Relaxed structures from a DFT study of the reaction Br* + H* → HBr(g) (recombinative desorption) at the two atoms of one dimer (Si-Br and Ge-H) on otherwise H-covered Si(001)-2×1

They can include metastable forms and reference structures, such as a clean host or a free molecule. Learned potentials proposed many of the starting structures, and made any amorphous part.

A slab (BrGeH47Si111), relaxed in r2SCAN+rVV10 with the first 64 atoms held:
160
Lattice="15.3748 0 0 0 15.3748 0 0 0 27.5" pbc="T T F"
H 1.922 0.789 6
H 5.766 0.789 6
H 9.609 0.789 6
H 13.453 0.789 6
H 1.922 3.055 6
H 5.766 3.055 6
H 9.609 3.055 6
H 13.453 3.055 6
H 1.922 4.633 6
H 5.766 4.633 6
H 9.609 4.633 6
H 13.453 4.633 6
H 1.922 6.899 6
H 5.766 6.899 6
H 9.609 6.899 6
H 13.453 6.899 6
H 1.922 8.476 6
H 5.766 8.476 6
H 9.609 8.476 6
H 13.453 8.476 6
H 1.922 10.742 6
H 5.766 10.742 6
H 9.609 10.742 6
H 13.453 10.742 6
H 1.922 12.32 6
H 5.766 12.32 6
H 9.609 12.32 6
H 13.453 12.32 6
H 1.922 14.586 6
H 5.766 14.586 6
H 9.609 14.586 6
H 13.453 14.586 6
Si 1.922 1.922 6.968
Si 5.766 1.922 6.968
Si 9.609 1.922 6.968
Si 13.453 1.922 6.968
Si 1.922 5.766 6.968
Si 5.766 5.766 6.968
Si 9.609 5.766 6.968
Si 13.453 5.766 6.968
Si 1.922 9.609 6.968
Si 5.766 9.609 6.968
Si 9.609 9.609 6.968
Si 13.453 9.609 6.968
Si 1.922 13.453 6.968
Si 5.766 13.453 6.968
Si 9.609 13.453 6.968
Si 13.453 13.453 6.968
Si 0 1.922 8.327
Si 3.844 1.922 8.327
Si 7.687 1.922 8.327
Si 11.531 1.922 8.327
Si 0 5.766 8.327
Si 3.844 5.766 8.327
Si 7.687 5.766 8.327
Si 11.531 5.766 8.327
Si 0 9.609 8.327
Si 3.844 9.609 8.327
Si 7.687 9.609 8.327
Si 11.531 9.609 8.327
Si 0 13.453 8.327
Si 3.844 13.453 8.327
Si 7.687 13.453 8.327
Si 11.531 13.453 8.327
Si 3.877 0 9.684
Si 7.654 0 9.684
Si 11.564 0 9.684
Si 15.342 0 9.684
Si 3.875 3.843 9.682
Si 7.654 3.844 9.684
Si 11.564 3.844 9.684
Si 15.343 3.843 9.684
Si 3.876 7.687 9.684
Si 7.656 7.687 9.685
Si 11.566 7.687 9.684
Si 15.342 7.687 9.685
Si 3.875 11.532 9.683
Si 7.654 11.531 9.684
Si 11.564 11.531 9.684
Si 15.342 11.531 9.684
Si 1.922 0 10.958
Si 9.608 0 10.958
Si 1.922 3.844 10.959
Si 9.608 3.843 10.958
Si 1.923 7.687 10.959
Si 9.613 7.687 10.959
Si 1.922 11.531 10.959
Si 9.608 11.532 10.958
Si 5.766 0 11.126
Si 13.453 0 11.126
Si 5.763 3.841 11.123
Si 13.454 3.842 11.125
Si 5.766 7.687 11.125
Si 13.453 7.687 11.129
Si 5.763 11.534 11.123
Si 13.454 11.533 11.125
Si 1.922 1.922 12.274
Si 9.608 1.922 12.274
Si 1.924 5.765 12.276
Si 9.616 5.766 12.275
Si 1.924 9.609 12.275
Si 9.616 9.609 12.275
Si 1.922 13.453 12.274
Si 9.608 13.453 12.274
Si 5.765 1.922 12.528
Si 13.454 1.921 12.528
Si 5.758 5.762 12.522
Si 13.458 5.762 12.528
Si 5.758 9.612 12.522
Si 13.458 9.612 12.528
Si 5.765 13.453 12.528
Si 13.454 13.454 12.528
Si 0.11 1.922 13.768
Si 3.734 1.922 13.768
Si 7.796 1.923 13.768
Si 11.421 1.917 13.767
Si 7.789 5.75 13.755
Si 11.429 5.742 13.767
Si 0.113 5.765 13.769
Si 3.734 5.766 13.772
Si 0.113 9.609 13.769
Si 3.734 9.609 13.772
Si 7.789 9.625 13.755
Si 11.429 9.632 13.767
Si 0.11 13.453 13.768
Si 3.734 13.453 13.768
Si 7.796 13.452 13.768
Si 11.421 13.458 13.766
Si 8.374 7.687 14.949
Si 0.718 0 14.988
Si 3.126 0 14.988
Si 8.403 0 14.987
Si 10.812 0 14.988
Si 0.719 3.843 14.989
Si 3.127 3.843 14.99
Si 8.406 3.842 14.994
Si 10.814 3.832 14.991
Si 0.721 7.687 14.988
Si 3.13 7.687 14.994
Ge 10.822 7.687 15.023
Si 0.719 11.531 14.989
Si 3.128 11.532 14.99
Si 8.406 11.533 14.994
Si 10.814 11.543 14.991
H 0.182 0 16.381
H 3.662 0.001 16.381
H 7.868 -0.001 16.381
H 11.349 0 16.38
H 0.182 3.843 16.381
H 3.664 3.842 16.383
H 7.864 3.848 16.384
H 11.352 3.836 16.384
H 0.183 7.687 16.381
H 3.662 7.688 16.387
H 0.182 11.531 16.382
H 3.664 11.533 16.383
H 7.863 11.527 16.383
H 11.352 11.54 16.384
H 11.33 7.687 16.471
Br 7.489 7.686 17.021

A slab (GeH46Si111), relaxed in r2SCAN+rVV10 with the first 64 atoms held:
158
Lattice="15.3748 0 0 0 15.3748 0 0 0 27.5" pbc="T T F"
H 1.922 0.789 6
H 5.766 0.789 6
H 9.609 0.789 6
H 13.453 0.789 6
H 1.922 3.055 6
H 5.766 3.055 6
H 9.609 3.055 6
H 13.453 3.055 6
H 1.922 4.633 6
H 5.766 4.633 6
H 9.609 4.633 6
H 13.453 4.633 6
H 1.922 6.899 6
H 5.766 6.899 6
H 9.609 6.899 6
H 13.453 6.899 6
H 1.922 8.476 6
H 5.766 8.476 6
H 9.609 8.476 6
H 13.453 8.476 6
H 1.922 10.742 6
H 5.766 10.742 6
H 9.609 10.742 6
H 13.453 10.742 6
H 1.922 12.32 6
H 5.766 12.32 6
H 9.609 12.32 6
H 13.453 12.32 6
H 1.922 14.586 6
H 5.766 14.586 6
H 9.609 14.586 6
H 13.453 14.586 6
Si 1.922 1.922 6.968
Si 5.766 1.922 6.968
Si 9.609 1.922 6.968
Si 13.453 1.922 6.968
Si 1.922 5.766 6.968
Si 5.766 5.766 6.968
Si 9.609 5.766 6.968
Si 13.453 5.766 6.968
Si 1.922 9.609 6.968
Si 5.766 9.609 6.968
Si 9.609 9.609 6.968
Si 13.453 9.609 6.968
Si 1.922 13.453 6.968
Si 5.766 13.453 6.968
Si 9.609 13.453 6.968
Si 13.453 13.453 6.968
Si 0 1.922 8.327
Si 3.844 1.922 8.327
Si 7.687 1.922 8.327
Si 11.531 1.922 8.327
Si 0 5.766 8.327
Si 3.844 5.766 8.327
Si 7.687 5.766 8.327
Si 11.531 5.766 8.327
Si 0 9.609 8.327
Si 3.844 9.609 8.327
Si 7.687 9.609 8.327
Si 11.531 9.609 8.327
Si 0 13.453 8.327
Si 3.844 13.453 8.327
Si 7.687 13.453 8.327
Si 11.531 13.453 8.327
Si 3.874 0 9.682
Si 7.652 0 9.683
Si 11.562 0 9.684
Si 15.34 0 9.685
Si 3.88 3.845 9.686
Si 7.653 3.844 9.683
Si 11.569 3.842 9.679
Si 15.346 3.843 9.683
Si 3.878 7.687 9.685
Si 7.651 7.687 9.687
Si 11.556 7.687 9.687
Si 15.341 7.687 9.686
Si 3.88 11.53 9.686
Si 7.653 11.531 9.682
Si 11.569 11.533 9.679
Si 15.346 11.531 9.683
Si 9.615 3.834 10.945
Si 9.615 11.541 10.945
Si 1.92 0 10.958
Si 9.606 0 10.956
Si 1.924 3.844 10.959
Si 1.922 7.687 10.959
Si 9.604 7.687 10.969
Si 1.924 11.531 10.959
Si 5.761 0 11.122
Si 13.45 0 11.127
Si 5.768 3.849 11.132
Si 13.456 3.839 11.123
Si 5.763 7.687 11.134
Si 13.446 7.687 11.126
Si 5.768 11.526 11.132
Si 13.455 11.536 11.123
Si 1.92 1.922 12.274
Si 9.604 1.921 12.27
Si 1.924 5.766 12.275
Si 9.575 5.751 12.274
Si 1.924 9.609 12.275
Si 9.575 9.624 12.273
Si 1.92 13.453 12.274
Si 9.604 13.454 12.27
Si 5.762 1.921 12.523
Si 13.45 1.922 12.531
Si 5.775 5.768 12.542
Si 13.462 5.763 12.523
Si 5.775 9.606 12.542
Si 13.462 9.612 12.524
Si 5.762 13.454 12.523
Si 13.45 13.453 12.531
Si 0.108 1.921 13.768
Si 3.733 1.922 13.767
Si 7.79 1.923 13.761
Si 11.414 1.915 13.765
Si 11.429 5.693 13.757
Si 0.113 5.764 13.772
Si 3.736 5.767 13.769
Si 7.797 5.815 13.806
Si 0.113 9.61 13.771
Si 3.736 9.608 13.769
Si 7.797 9.559 13.806
Si 11.429 9.682 13.758
Si 0.108 13.453 13.768
Si 3.733 13.453 13.767
Si 7.79 13.451 13.762
Si 11.414 13.459 13.765
Ge 10.457 7.687 14.616
Si 0.717 0 14.988
Si 3.125 0 14.987
Si 8.395 0 14.98
Si 10.802 0 14.986
Si 0.719 3.841 14.989
Si 3.127 3.844 14.988
Si 10.773 3.812 15.001
Si 8.367 3.851 14.985
Si 0.719 7.687 14.99
Si 3.129 7.687 14.991
Si 0.719 11.534 14.989
Si 3.127 11.531 14.988
Si 8.367 11.523 14.985
Si 10.773 11.562 15.001
Si 8.174 7.687 15.241
H 0.181 0 16.381
H 3.66 0 16.38
H 7.859 -0.001 16.374
H 11.34 0 16.379
H 0.181 3.842 16.382
H 3.661 3.842 16.382
H 7.848 3.824 16.385
H 11.329 3.835 16.385
H 0.178 7.687 16.382
H 3.659 7.688 16.386
H 0.181 11.532 16.382
H 3.661 11.534 16.382
H 11.329 11.541 16.385
H 7.848 11.55 16.385
